Relaxed structures from a DFT study of one H2O molecule in amorphous Si4O5N2

They can include metastable forms, forms that only their symmetry keeps from distorting, and reference structures, such as a clean host or a free molecule. Many lattices were held, and may come from another functional. Learned potentials proposed many of the starting structures, and made any amorphous part.

A cell of the film with one added H2O (2 H, 20 N, 51 O and 40 Si atoms), relaxed in r2SCAN+rVV10:
113
Lattice="11.5754 -0.0399 0.2041 -0.0436 11.2367 -0.0769 0.205 -0.0752 11.602" pbc="T T T"
Si 11.504 6.333 0.247
N 1.135 5.154 0.256
O 0.695 7.801 0.333
O 3.222 8.777 0.297
O 4.805 5.998 0.352
O 8.932 8.034 0.431
O 8.949 1.281 0.542
Si 10.425 0.543 0.699
H 8.72 4.528 0.668
O 6.322 1.005 1.02
H 8.939 3.012 1.097
Si 1.99 8.303 1.224
O 8.921 3.943 1.414
O 6.08 8.783 1.368
N 10.327 6.056 1.514
Si 2.449 0.083 1.773
Si 4.131 6.003 1.84
Si 1.777 5.377 1.909
Si 9.472 7.518 1.877
O 11.173 3.078 2.02
N 2.633 6.886 1.957
N 1.517 9.804 2.016
O 3.99 11.082 2.027
N 3.24 4.47 2.184
N 11.007 0.361 2.309
Si 5.326 0.823 2.302
O 10.497 8.72 2.391
N 1.945 1.626 2.462
Si 10.545 4.568 2.488
Si 0.222 1.866 2.695
O 4.678 2.249 2.729
O 5.338 6.627 2.745
Si 6.421 7.857 2.659
Si 11.471 9.984 2.743
N 8.098 7.331 2.884
Si 3.191 2.887 2.965
N 0.529 5.255 3.054
O 6.204 0.13 3.45
O 9.666 4.266 3.857
N 6.503 8.741 4.152
O 11.559 10.088 4.359
N 11.44 2.292 4.534
Si 8.046 8.012 4.481
N 2.754 3.068 4.621
O 9.098 9.215 4.615
Si 6.239 10.346 4.625
Si 0.495 5.799 4.675
O 8.686 1.943 4.821
Si 9.886 3.047 4.904
Si 1.131 2.993 5.27
O 10.59 6.468 5.277
Si 10.328 9.924 5.369
N 1.331 7.082 5.481
O 0.679 4.51 5.647
O 4.953 10.425 5.598
O 7.386 10.995 5.584
O 8.084 6.983 5.723
Si 8.555 0.831 6.02
O 9.992 0.092 6.078
O 4.558 1.692 6.143
Si 3.32 2.712 6.216
Si 11.324 7.453 6.37
O 9.843 3.531 6.465
O 10.706 8.918 6.547
N 1.699 2.286 6.734
Si 4.813 0.276 6.855
Si 1.869 7.184 7.111
O 2.579 8.622 7.185
O 3.805 3.851 7.265
Si 7.989 6.658 7.297
N 8.426 1.528 7.577
O 7.191 5.274 7.564
O 3.447 11.058 7.564
O 2.816 6.107 7.779
N 0.27 7.218 7.786
Si 9.564 2.798 7.901
O 7.112 7.865 7.894
O 6.004 0.388 7.954
O 9.382 6.57 8.121
Si 3.412 9.559 8.144
Si 1.035 2.44 8.307
O 4.937 9.053 8.32
O 6.322 2.94 8.443
Si 2.998 4.648 8.421
O 10.98 2.304 8.486
Si 7.021 1.477 8.554
Si 7.216 4.236 8.808
Si 5.89 7.923 8.922
O 8.783 3.761 8.976
N 1.546 3.92 9.04
Si 10.556 7.198 9.094
O 1.649 1.229 9.231
O 5.047 6.586 9.191
O 2.789 9.612 9.612
O 9.872 8.596 9.651
N 3.677 4.653 10.011
O 7.382 1.284 10.128
O 6.581 4.816 10.188
Si 5.088 5.49 10.402
O 10.988 6.307 10.396
O 6.524 8.119 10.398
Si 2.172 4.109 10.68
Si 1.718 1.266 10.849
Si 3.528 10.022 10.98
O 5.151 10.253 10.986
Si 9.331 9.23 11.054
N 7.873 10.166 11.248
O 2.369 2.66 11.357
O 11.722 1.293 11.472
Si 6.405 9.306 11.464
N 2.646 0.086 11.641
Si 7.725 0.613 11.556
O 10.493 10.232 11.571

A cell of the film with one added H2O (2 H, 20 N, 51 O and 40 Si atoms), relaxed in r2SCAN+rVV10:
113
Lattice="11.5754 -0.0399 0.2041 -0.0436 11.2367 -0.0769 0.205 -0.0752 11.602" pbc="T T T"
N 2.418 0.156 0.063
N 1.138 5.131 0.27
O 4.813 6.015 0.34
Si 11.472 6.271 0.252
O 3.18 8.757 0.268
O 0.646 7.742 0.373
O 8.938 7.992 0.43
O 8.938 1.252 0.533
Si 10.396 0.547 0.695
O 6.305 0.985 1.003
Si 1.961 8.291 1.211
O 6.066 8.767 1.369
N 10.281 5.958 1.526
Si 2.424 0.085 1.813
Si 4.149 6.005 1.827
Si 1.82 5.389 1.896
N 2.652 6.895 1.948
Si 9.448 7.466 1.877
O 11.097 3.141 2.018
N 1.469 9.789 1.986
O 3.976 11.067 1.994
N 3.261 4.472 2.172
N 10.978 0.37 2.316
Si 5.306 0.809 2.278
N 1.906 1.677 2.409
O 10.47 8.675 2.401
Si 10.699 4.644 2.605
Si 0.189 1.896 2.663
O 4.657 2.231 2.714
Si 6.414 7.847 2.658
Si 11.429 9.969 2.707
O 5.341 6.613 2.755
N 8.081 7.31 2.891
Si 3.178 2.883 2.951
N 0.607 5.302 3.102
O 6.177 0.117 3.437
O 9.646 4.302 3.819
N 6.493 8.734 4.153
O 11.53 10.049 4.339
N 11.432 2.343 4.51
Si 8.031 7.995 4.482
O 2.519 11.04 4.489
N 2.756 3.081 4.608
O 9.076 9.204 4.619
Si 6.25 10.347 4.611
H 1.681 10.575 4.648
Si 0.552 5.829 4.735
O 8.675 1.979 4.803
H 3.217 10.445 4.803
Si 9.873 3.08 4.885
Si 1.14 2.993 5.265
O 10.627 6.471 5.305
Si 10.299 9.92 5.36
N 1.353 7.129 5.517
O 4.975 10.417 5.612
O 7.392 11.017 5.556
O 0.717 4.52 5.67
O 8.091 6.969 5.721
O 9.992 0.113 6.025
Si 8.555 0.859 5.996
O 4.589 1.709 6.134
Si 3.327 2.704 6.198
O 9.841 3.565 6.444
Si 11.33 7.476 6.403
O 10.7 8.939 6.553
N 1.707 2.279 6.726
Si 4.838 0.299 6.856
Si 1.884 7.218 7.15
O 2.603 8.655 7.196
O 3.798 3.853 7.252
Si 7.994 6.656 7.3
N 8.441 1.543 7.555
O 7.197 5.275 7.565
O 3.476 11.086 7.572
O 2.818 6.117 7.787
N 0.282 7.253 7.817
O 6.04 0.386 7.935
Si 9.572 2.819 7.881
O 7.117 7.867 7.891
O 9.4 6.582 8.104
Si 3.435 9.592 8.162
Si 1.042 2.434 8.3
O 4.953 9.071 8.334
O 6.337 2.935 8.444
Si 3 4.649 8.415
Si 7.046 1.477 8.55
O 10.988 2.314 8.451
Si 7.225 4.236 8.812
Si 5.897 7.926 8.923
O 8.794 3.772 8.959
N 1.55 3.916 9.034
Si 10.554 7.194 9.114
O 1.63 1.221 9.236
O 5.041 6.595 9.178
O 2.786 9.649 9.612
O 9.872 8.586 9.672
N 3.676 4.662 10.007
O 7.392 1.251 10.114
O 6.573 4.823 10.174
Si 5.09 5.498 10.391
O 10.977 6.275 10.398
O 6.525 8.108 10.401
Si 2.179 4.098 10.674
Si 1.707 1.256 10.857
Si 3.511 10.032 10.998
O 5.138 10.235 10.995
Si 9.329 9.215 11.079
O 2.381 2.649 11.339
N 7.87 10.146 11.263
O 11.715 1.295 11.491
Si 6.399 9.296 11.466
Si 7.73 0.606 11.558
O 10.498 10.208 11.604

A cell of the film with one added H2O (2 H, 20 N, 51 O and 40 Si atoms), relaxed in r2SCAN+rVV10:
113
Lattice="11.5754 -0.0399 0.2041 -0.0436 11.2367 -0.0769 0.205 -0.0752 11.602" pbc="T T T"
N 2.428 0.153 0.044
N 1.152 5.13 0.277
O 4.827 6.009 0.344
Si 11.487 6.274 0.255
O 3.185 8.757 0.265
O 0.663 7.742 0.39
O 8.947 7.988 0.439
O 8.93 1.235 0.527
Si 10.391 0.533 0.692
O 6.293 0.982 0.987
Si 1.978 8.29 1.224
O 6.072 8.759 1.367
N 10.296 5.957 1.53
Si 2.425 0.08 1.771
Si 4.165 6.001 1.83
Si 1.833 5.387 1.901
Si 9.469 7.469 1.884
O 11.121 3.131 2.018
N 2.671 6.891 1.956
N 1.496 9.794 2.005
O 3.963 11.07 2.037
N 3.274 4.465 2.175
N 10.986 0.362 2.308
Si 5.314 0.802 2.275
N 1.919 1.638 2.448
O 10.498 8.671 2.408
Si 10.716 4.636 2.603
Si 0.191 1.88 2.669
O 4.67 2.226 2.725
Si 6.432 7.846 2.654
Si 11.45 9.97 2.73
O 5.362 6.604 2.763
N 8.098 7.325 2.899
Si 3.19 2.878 2.955
N 0.622 5.29 3.104
O 6.209 0.101 3.407
O 9.654 4.287 3.807
N 6.483 8.722 4.168
O 11.551 10.079 4.346
N 11.431 2.331 4.512
Si 8.049 8.012 4.489
N 2.752 3.071 4.609
O 9.082 9.23 4.606
Si 6.237 10.352 4.605
Si 0.558 5.827 4.734
O 8.671 1.969 4.797
Si 9.87 3.069 4.88
Si 1.131 2.992 5.267
O 10.632 6.477 5.28
H 5.162 7.482 5.4
Si 10.32 9.934 5.355
N 1.361 7.112 5.52
O 4.944 10.457 5.568
O 7.384 11.011 5.553
O 0.706 4.514 5.67
O 8.099 6.99 5.733
O 9.991 0.116 6.036
Si 8.55 0.85 5.994
H 5.025 6.057 5.998
O 4.79 6.983 6.146
O 4.573 1.739 6.154
Si 3.321 2.741 6.211
O 9.836 3.557 6.437
Si 11.335 7.477 6.389
O 10.691 8.934 6.539
N 1.71 2.287 6.729
Si 4.821 0.303 6.837
O 3.777 3.933 7.222
Si 1.888 7.227 7.151
O 2.544 8.686 7.202
Si 7.99 6.668 7.313
N 8.43 1.543 7.549
O 7.186 5.281 7.558
O 3.461 11.094 7.556
N 0.266 7.248 7.801
O 6.024 0.392 7.918
Si 9.565 2.814 7.875
O 2.757 6.153 7.911
O 7.142 7.886 7.923
O 9.389 6.554 8.122
Si 3.419 9.597 8.143
Si 1.037 2.434 8.303
O 4.935 9.077 8.33
O 10.985 2.313 8.444
O 6.33 2.94 8.437
Si 2.99 4.667 8.442
Si 7.032 1.476 8.54
Si 7.223 4.239 8.805
Si 5.87 7.913 8.894
O 8.79 3.77 8.95
N 1.555 3.901 9.051
Si 10.555 7.184 9.107
O 1.627 1.213 9.229
O 5.04 6.568 9.168
O 2.783 9.654 9.603
O 9.866 8.573 9.67
N 3.69 4.633 10.025
O 7.381 1.242 10.103
O 6.584 4.817 10.177
Si 5.099 5.49 10.393
O 10.996 6.28 10.401
O 6.477 8.096 10.392
Si 2.187 4.083 10.69
Si 1.698 1.247 10.847
Si 3.517 10.022 10.98
O 5.138 10.242 11.005
Si 9.328 9.204 11.075
N 7.864 10.132 11.251
O 2.365 2.634 11.36
Si 7.722 0.593 11.544
O 11.709 1.279 11.483
Si 6.392 9.282 11.455
O 10.495 10.197 11.598

A cell of the film with one added H2O (2 H, 20 N, 51 O and 40 Si atoms), relaxed in r2SCAN+rVV10:
113
Lattice="11.5754 -0.0399 0.2041 -0.0436 11.2367 -0.0769 0.205 -0.0752 11.602" pbc="T T T"
N 1.143 5.135 0.276
O 4.825 6.015 0.344
Si 11.481 6.279 0.259
O 3.19 8.762 0.278
O 0.661 7.748 0.385
O 8.951 7.994 0.438
O 8.935 1.245 0.524
Si 10.396 0.54 0.689
O 6.3 0.971 1
Si 1.975 8.294 1.226
O 6.08 8.773 1.372
N 10.291 5.961 1.532
Si 2.421 0.088 1.764
Si 4.163 6.006 1.835
Si 1.829 5.391 1.899
Si 9.464 7.473 1.888
O 11.116 3.134 2.019
N 2.664 6.895 1.956
N 1.491 9.802 1.998
O 3.959 11.074 2.03
N 3.27 4.47 2.16
N 10.983 0.368 2.306
Si 5.308 0.803 2.281
N 1.919 1.645 2.437
O 10.494 8.678 2.408
Si 10.711 4.639 2.603
Si 0.192 1.884 2.67
O 4.673 2.236 2.713
O 5.357 6.619 2.749
Si 6.426 7.852 2.663
Si 11.447 9.976 2.728
Si 3.193 2.894 2.949
N 8.096 7.318 2.899
N 0.617 5.293 3.103
O 6.184 0.12 3.438
O 9.649 4.287 3.809
N 6.503 8.738 4.157
O 11.552 10.085 4.344
N 11.427 2.328 4.515
Si 8.044 8.009 4.488
N 2.736 3.074 4.591
H 6.155 3.668 4.583
O 9.094 9.211 4.629
Si 6.228 10.345 4.618
Si 0.55 5.822 4.734
O 8.655 1.981 4.804
Si 9.872 3.068 4.882
O 5.48 4.189 5.039
Si 1.137 2.987 5.269
O 10.627 6.483 5.284
Si 10.326 9.937 5.359
N 1.359 7.109 5.519
O 4.947 10.422 5.596
O 7.38 11.011 5.56
O 0.692 4.509 5.667
O 8.098 6.971 5.724
H 5.912 4.529 5.839
O 9.988 0.122 6.03
Si 8.544 0.85 5.997
O 4.559 1.694 6.128
Si 3.37 2.771 6.173
O 9.822 3.561 6.437
Si 11.336 7.484 6.385
O 10.717 8.949 6.55
N 1.741 2.304 6.723
Si 4.806 0.285 6.845
Si 1.87 7.203 7.156
O 2.58 8.638 7.203
O 3.815 3.881 7.275
Si 7.989 6.65 7.298
O 7.181 5.256 7.533
N 8.43 1.538 7.556
O 3.449 11.072 7.569
O 2.802 6.12 7.823
N 0.259 7.234 7.804
O 6.011 0.389 7.929
Si 9.569 2.81 7.875
O 7.102 7.85 7.889
O 9.373 6.553 8.132
Si 3.42 9.578 8.15
Si 1.053 2.442 8.287
O 4.942 9.063 8.326
O 10.996 2.316 8.428
O 6.33 2.936 8.435
Si 2.997 4.652 8.437
Si 7.026 1.469 8.543
Si 7.224 4.231 8.806
Si 5.884 7.92 8.922
O 8.792 3.77 8.95
N 1.55 3.915 9.048
Si 10.545 7.181 9.112
O 1.633 1.223 9.222
O 5.033 6.586 9.179
O 2.784 9.623 9.61
O 9.863 8.576 9.666
N 3.679 4.651 10.026
O 7.374 1.249 10.11
O 6.579 4.829 10.164
Si 5.091 5.495 10.397
O 10.988 6.281 10.404
O 6.516 8.101 10.399
Si 2.178 4.093 10.688
Si 1.703 1.255 10.839
Si 3.519 10.018 10.982
O 5.142 10.232 10.993
Si 9.332 9.21 11.075
N 7.871 10.141 11.251
O 2.369 2.642 11.352
Si 7.725 0.599 11.549
O 11.714 1.284 11.478
Si 6.403 9.29 11.464
N 2.637 0.082 11.635
O 10.501 10.205 11.592

A cell of the film with one added H2O (2 H, 20 N, 51 O and 40 Si atoms), relaxed in r2SCAN+rVV10:
113
Lattice="11.5754 -0.0399 0.2041 -0.0436 11.2367 -0.0769 0.205 -0.0752 11.602" pbc="T T T"
Si 11.457 6.196 0.234
O 3.162 8.704 0.242
N 1.174 5.106 0.261
O 4.807 5.965 0.32
O 0.645 7.675 0.398
O 8.938 7.944 0.419
O 8.931 1.184 0.511
Si 10.381 0.46 0.696
O 6.286 0.943 0.969
Si 1.961 8.232 1.209
O 6.055 8.712 1.357
N 10.293 5.935 1.538
Si 2.416 0.033 1.747
Si 4.162 5.955 1.816
Si 1.832 5.35 1.881
Si 9.465 7.433 1.871
O 11.127 3.077 2.006
N 2.673 6.851 1.958
N 1.491 9.748 1.987
O 3.956 11.028 1.998
N 3.27 4.42 2.156
N 10.983 0.313 2.302
Si 5.303 0.76 2.257
N 1.915 1.59 2.425
O 10.481 8.647 2.394
Si 10.704 4.592 2.569
Si 6.423 7.796 2.646
Si 0.191 1.832 2.658
O 4.661 2.183 2.706
O 5.368 6.544 2.734
Si 11.45 9.923 2.723
Si 3.183 2.838 2.934
N 8.094 7.282 2.88
N 0.617 5.232 3.082
O 6.185 0.059 3.398
O 9.643 4.237 3.774
N 6.488 8.685 4.139
O 11.553 10.036 4.34
N 11.42 2.281 4.497
Si 8.04 7.975 4.466
N 2.739 3.024 4.588
O 9.079 9.191 4.591
Si 6.22 10.295 4.585
Si 0.545 5.776 4.705
O 8.66 1.917 4.763
Si 9.856 3.019 4.842
Si 1.12 2.95 5.246
O 10.622 6.431 5.26
Si 10.313 9.894 5.338
N 1.352 7.068 5.487
O 7.364 10.965 5.535
O 4.934 10.387 5.559
O 0.693 4.47 5.653
O 8.107 6.954 5.711
O 9.976 0.074 6.022
Si 8.533 0.801 5.962
O 4.556 1.662 6.104
Si 3.312 2.674 6.183
O 9.811 3.519 6.398
Si 11.33 7.438 6.356
O 10.684 8.892 6.522
N 1.694 2.233 6.703
Si 4.809 0.244 6.813
Si 1.871 7.166 7.122
O 3.791 3.82 7.228
O 2.601 8.592 7.165
Si 7.992 6.622 7.282
N 8.409 1.501 7.517
O 7.189 5.234 7.524
O 3.448 11.036 7.538
Si 9.546 2.765 7.824
O 2.797 6.069 7.78
N 0.266 7.218 7.774
O 6.005 0.345 7.904
O 7.102 7.819 7.878
O 9.384 6.531 8.105
Si 3.421 9.54 8.122
Si 1.02 2.398 8.273
O 4.943 9.031 8.314
O 10.962 2.281 8.415
O 6.316 2.889 8.417
Si 2.991 4.602 8.4
Si 7.019 1.426 8.519
Si 7.194 4.198 8.769
O 8.773 3.724 8.916
Si 5.879 7.88 8.905
N 1.544 3.867 9.01
Si 10.548 7.187 9.081
O 1.588 1.171 9.205
O 5.019 6.549 9.159
O 9.832 8.569 9.627
O 2.771 9.591 9.575
N 3.67 4.597 9.99
O 7.386 1.201 10.082
O 6.564 4.783 10.14
H 9.874 3.901 10.406
Si 5.075 5.451 10.371
O 11.001 6.328 10.378
O 6.505 8.054 10.386
Si 2.16 4.053 10.659
Si 1.68 1.202 10.821
Si 3.497 9.965 10.958
O 5.122 10.181 10.981
Si 9.311 9.158 11.057
O 10.493 3.863 11.151
N 7.852 10.093 11.245
O 2.334 2.595 11.322
H 10.677 2.93 11.326
Si 7.714 0.551 11.53
O 11.684 1.226 11.471
Si 6.383 9.239 11.454
N 2.613 0.029 11.615
O 10.489 10.138 11.587

A cell of the film with one added H2O (2 H, 20 N, 51 O and 40 Si atoms), relaxed in r2SCAN+rVV10:
113
Lattice="11.5754 -0.0399 0.2041 -0.0436 11.2367 -0.0769 0.205 -0.0752 11.602" pbc="T T T"
N 2.424 0.21 0.056
O 10.309 10.262 0.154
N 1.147 5.185 0.312
Si 11.478 6.322 0.291
O 3.171 8.812 0.304
O 4.791 6.083 0.372
O 0.65 7.795 0.412
O 8.934 1.277 0.548
O 8.939 8.04 0.476
Si 10.385 0.563 0.735
O 6.295 1.027 1.01
Si 1.959 8.349 1.257
O 6.061 8.804 1.415
N 10.287 6.013 1.556
Si 2.411 0.143 1.789
Si 1.824 5.447 1.936
Si 4.152 6.066 1.867
Si 9.459 7.526 1.921
O 11.115 3.197 2.043
N 2.654 6.954 1.996
N 1.477 9.859 2.03
O 3.949 11.131 2.047
N 3.264 4.526 2.205
Si 5.306 0.856 2.292
N 10.975 0.431 2.357
N 1.911 1.703 2.468
O 10.495 8.71 2.475
Si 10.706 4.701 2.626
Si 0.182 1.946 2.698
O 4.662 2.283 2.739
Si 6.426 7.891 2.704
O 5.355 6.65 2.792
Si 11.432 10.031 2.766
N 8.097 7.365 2.941
Si 3.186 2.938 2.978
N 0.608 5.36 3.136
O 6.179 0.154 3.44
O 9.642 4.367 3.829
N 6.503 8.784 4.194
O 11.539 10.148 4.386
N 11.424 2.414 4.538
Si 8.043 8.054 4.53
N 2.744 3.134 4.634
Si 6.23 10.398 4.63
O 9.09 9.257 4.693
O 8.677 2.04 4.804
Si 0.543 5.909 4.76
Si 9.862 3.148 4.896
Si 1.124 3.076 5.286
O 10.625 6.571 5.325
Si 10.316 10.005 5.404
N 1.357 7.196 5.543
O 4.947 10.479 5.609
O 7.376 11.085 5.565
O 0.706 4.598 5.699
O 8.089 7.019 5.765
Si 8.53 0.932 6.006
O 9.968 0.185 6.084
O 4.548 1.75 6.134
Si 3.311 2.768 6.228
O 9.828 3.661 6.448
Si 11.341 7.564 6.43
O 10.732 9.038 6.614
N 1.685 2.348 6.744
Si 4.819 0.341 6.857
Si 1.885 7.259 7.176
O 2.615 8.682 7.239
O 3.796 3.89 7.296
Si 7.99 6.696 7.34
N 8.383 1.675 7.531
O 7.168 5.326 7.594
O 3.459 11.13 7.585
O 2.813 6.148 7.803
N 0.279 7.293 7.841
O 6.018 0.455 7.938
Si 9.526 2.921 7.876
O 7.133 7.911 7.949
O 9.398 6.592 8.141
Si 3.447 9.637 8.178
Si 1.018 2.511 8.315
O 4.973 9.136 8.358
O 10.95 2.382 8.452
O 6.301 2.997 8.51
Si 2.995 4.695 8.452
Si 7.021 1.538 8.57
H 10.263 10.371 8.679
Si 7.195 4.298 8.851
O 8.773 3.848 8.988
Si 5.897 7.98 8.961
H 10.411 0.652 9.055
N 1.536 3.973 9.066
Si 10.562 7.187 9.148
O 1.579 1.274 9.239
O 5.012 6.661 9.207
O 9.867 11.087 9.195
O 2.8 9.689 9.632
O 9.892 8.566 9.734
N 3.667 4.71 10.043
O 7.369 1.295 10.129
O 6.56 4.903 10.212
Si 5.072 5.568 10.424
O 11.008 6.273 10.424
O 6.509 8.137 10.448
Si 2.169 4.149 10.711
Si 1.682 1.296 10.861
Si 3.521 10.07 11.016
O 5.144 10.272 11.038
Si 9.344 9.267 11.114
N 7.869 10.177 11.301
O 2.348 2.689 11.358
O 11.699 1.304 11.51
Si 6.406 9.329 11.512
Si 7.727 0.637 11.561

A cell of the film with one added H2O (2 H, 20 N, 51 O and 40 Si atoms), relaxed in r2SCAN+rVV10:
113
Lattice="11.6314 -0.2561 0.1706 -0.2457 10.8403 -0.216 0.1691 -0.2202 11.2723" pbc="T T T"
Si 8.263 3.297 0.128
O 3.531 6.305 0.118
O 6.8 9.893 0.195
N 11.215 9.065 0.443
N 8.329 8.077 0.644
O 5.251 1.005 0.849
O 2.015 8.171 0.826
O 7.906 4.715 0.868
O 10.817 0.748 0.971
O 5.388 4.934 1.023
N 2.616 1.884 1.256
O 8.941 2.396 1.303
Si 9.834 8.467 1.323
Si 3.006 7.056 1.462
Si 0.614 8.663 1.489
Si 7.592 9.441 1.575
O 0.09 3.08 1.836
Si 4.088 1.354 1.928
Si 6.729 4.995 1.922
Si 10.36 1.901 1.974
N 10.859 7.415 2.214
Si 1.544 2.597 2.433
O 4.268 7.549 2.39
N 9.079 9.7 2.358
O 2.063 6.279 2.505
O 6.686 6.451 2.63
O 6.441 9.665 2.678
O 4.528 2.612 2.834
N 1.07 9.54 2.848
O 3.766 0.107 2.959
O 6.79 3.877 3.085
O 2.037 3.88 3.312
Si 5.338 6.9 3.427
O 6.606 1.349 3.644
N 1.404 1.361 3.611
N 10.172 1.368 3.584
Si 1.444 5.326 3.648
Si 2.337 -0.086 3.714
Si 5.841 2.755 3.743
O 11.449 5.165 3.679
Si 10.675 6.6 3.698
Si 9.601 -0.235 3.996
Si 6.713 -0.166 4.154
O 4.678 5.596 4.181
O 9.132 6.355 4.178
Si 0.331 9.396 4.418
Si 11.55 1.11 4.63
O 5.877 7.857 4.605
N 10.741 10.314 4.767
N 7.951 10.556 4.784
N 11.521 7.542 4.895
O 5.223 10.308 4.892
N 1.811 10.089 5.135
O 1.722 5.863 5.186
N 5.41 3.192 5.343
Si 5.386 4.929 5.502
O 6.879 5.544 5.502
Si 8.456 5.795 5.554
O 0.125 2.32 5.74
Si 5.29 8.89 5.673
O 9.117 4.357 5.871
Si 0.768 6.964 5.937
O 3.809 8.444 6.051
O 9.093 1.865 6.386
Si 8.183 0.553 6.509
Si 2.493 9.297 6.491
O 6.719 1.201 6.711
Si 5.404 2.144 6.723
O 8.769 6.808 6.783
O 4.632 5.394 6.851
O 1.507 8.064 6.869
O 6.153 9.006 7.011
O 4.238 1.048 7.069
Si 9.065 3.32 7.094
O 11.302 6.091 7.109
Si 11.541 1.984 7.514
N 8.306 10.467 7.704
O 11.139 0.415 7.822
Si 10.04 6.888 7.79
H 3.931 7.404 7.882
O 2.898 9.986 7.932
N 10.484 3.26 7.991
O 10.299 8.492 7.998
O 1.302 2.632 8.078
N 5.325 3.135 8.073
O 7.882 3.721 8.15
Si 9.921 10.093 8.238
Si 4.518 4.669 8.313
Si 6.854 9.71 8.295
Si 4.241 0.295 8.544
O 2.956 4.582 8.696
O 4.044 7.112 8.801
Si 6.584 3.527 9.145
O 9.824 5.862 9.067
N 5.88 -0.089 9.209
Si 1.655 3.78 9.18
H 3.195 7.271 9.242
O 7.406 8.47 9.213
Si 10.493 4.362 9.311
O 0.433 4.801 9.503
N 5.649 4.945 9.599
O 10.151 10.278 9.827
N 3.963 1.222 9.976
O 9.627 3.569 10.432
O 1.387 0.351 10.489
Si 5.682 1.09 10.53
N 6.98 2.426 10.47
O 1.912 2.987 10.543
Si 2.501 1.514 10.846
Si 7.256 8.17 10.784
Si 11.325 10.36 10.947
Si 5.257 5.731 11.044
O 6.082 7.123 11.104

A cell of the film with one added H2O (2 H, 20 N, 51 O and 40 Si atoms), relaxed in r2SCAN+rVV10:
113
Lattice="11.6314 -0.2561 0.1706 -0.2457 10.8403 -0.216 0.1691 -0.2202 11.2723" pbc="T T T"
Si 8.198 3.194 0.072
O 3.52 6.339 0.094
O 6.766 9.851 0.184
N 11.219 9.153 0.487
N 8.348 8.083 0.637
O 5.261 0.99 0.836
O 7.831 4.628 0.797
O 2.014 8.203 0.843
O 10.829 0.874 1.03
O 5.332 4.901 1.019
O 8.776 2.147 1.153
N 2.639 1.88 1.259
Si 9.844 8.503 1.329
Si 3.005 7.079 1.45
Si 0.626 8.723 1.506
Si 7.591 9.451 1.561
O 0.152 3.099 1.846
Si 4.108 1.347 1.923
Si 6.7 4.959 1.878
Si 10.269 2.077 2.015
N 10.875 7.453 2.227
Si 1.569 2.59 2.443
O 4.283 7.542 2.373
N 9.068 9.703 2.361
O 2.077 6.284 2.502
O 6.686 6.414 2.591
O 9.688 3.748 2.684
O 6.442 9.682 2.665
O 4.569 2.617 2.81
N 1.105 9.55 2.885
O 3.792 0.125 2.985
O 6.834 3.866 3.082
H 8.858 3.69 3.191
H 10.408 4.205 3.204
O 2.069 3.88 3.335
Si 5.355 6.893 3.407
N 10.184 1.347 3.591
N 1.43 1.37 3.639
O 6.639 1.354 3.671
Si 5.859 2.748 3.745
O 11.478 5.208 3.71
Si 1.498 5.333 3.661
Si 10.696 6.67 3.722
Si 2.367 -0.073 3.752
Si 9.621 -0.237 3.995
Si 6.737 -0.174 4.159
O 4.696 5.592 4.175
O 9.159 6.364 4.2
Si 0.362 9.416 4.452
Si 11.556 1.107 4.632
O 5.913 7.851 4.575
N -0.084 7.815 4.754
N 10.754 10.309 4.784
N 7.97 10.54 4.79
O 5.248 10.297 4.893
O 1.735 5.864 5.202
N 1.831 10.102 5.174
N 5.422 3.192 5.341
Si 5.39 4.935 5.508
O 6.884 5.556 5.515
Si 8.462 5.816 5.577
Si 5.3 8.865 5.656
O 0.118 2.319 5.752
O 9.105 4.354 5.849
Si 0.782 6.962 5.966
O 3.813 8.422 5.977
O 9.078 1.868 6.388
Si 8.193 0.537 6.513
Si 2.527 9.258 6.5
O 6.723 1.183 6.71
Si 5.398 2.103 6.697
O 8.781 6.811 6.811
O 4.623 5.387 6.859
O 1.519 8.053 6.888
O 4.233 1.011 7.05
O 6.159 8.978 7.001
Si 9.049 3.323 7.09
O 11.301 6.095 7.129
Si 11.532 1.991 7.526
N 8.309 10.459 7.715
Si 10.049 6.893 7.831
O 11.131 0.426 7.851
O 2.936 9.932 7.94
N 10.465 3.272 7.989
O 1.285 2.658 8.1
N 5.289 3.088 8.05
O 7.842 3.74 8.122
O 10.296 8.497 8.061
Si 4.469 4.58 8.267
Si 6.856 9.687 8.286
Si 9.92 10.106 8.287
Si 4.243 0.263 8.536
O 2.911 4.663 8.651
Si 6.543 3.521 9.113
O 9.81 5.851 9.091
N 5.875 -0.123 9.199
Si 1.644 3.815 9.192
O 7.404 8.444 9.206
Si 10.463 4.343 9.335
O 0.396 4.784 9.551
N 5.564 4.934 9.562
O 10.124 10.328 9.875
N 3.957 1.194 9.964
N 6.921 2.404 10.404
O 9.594 3.515 10.426
O 1.35 0.429 10.49
Si 5.665 1.062 10.508
O 2.014 3.045 10.541
Si 2.51 1.536 10.846
Si 7.268 8.139 10.779
Si 5.225 5.7 11.036
O 6.11 7.059 11.066
Si 11.537 -0.37 11.228
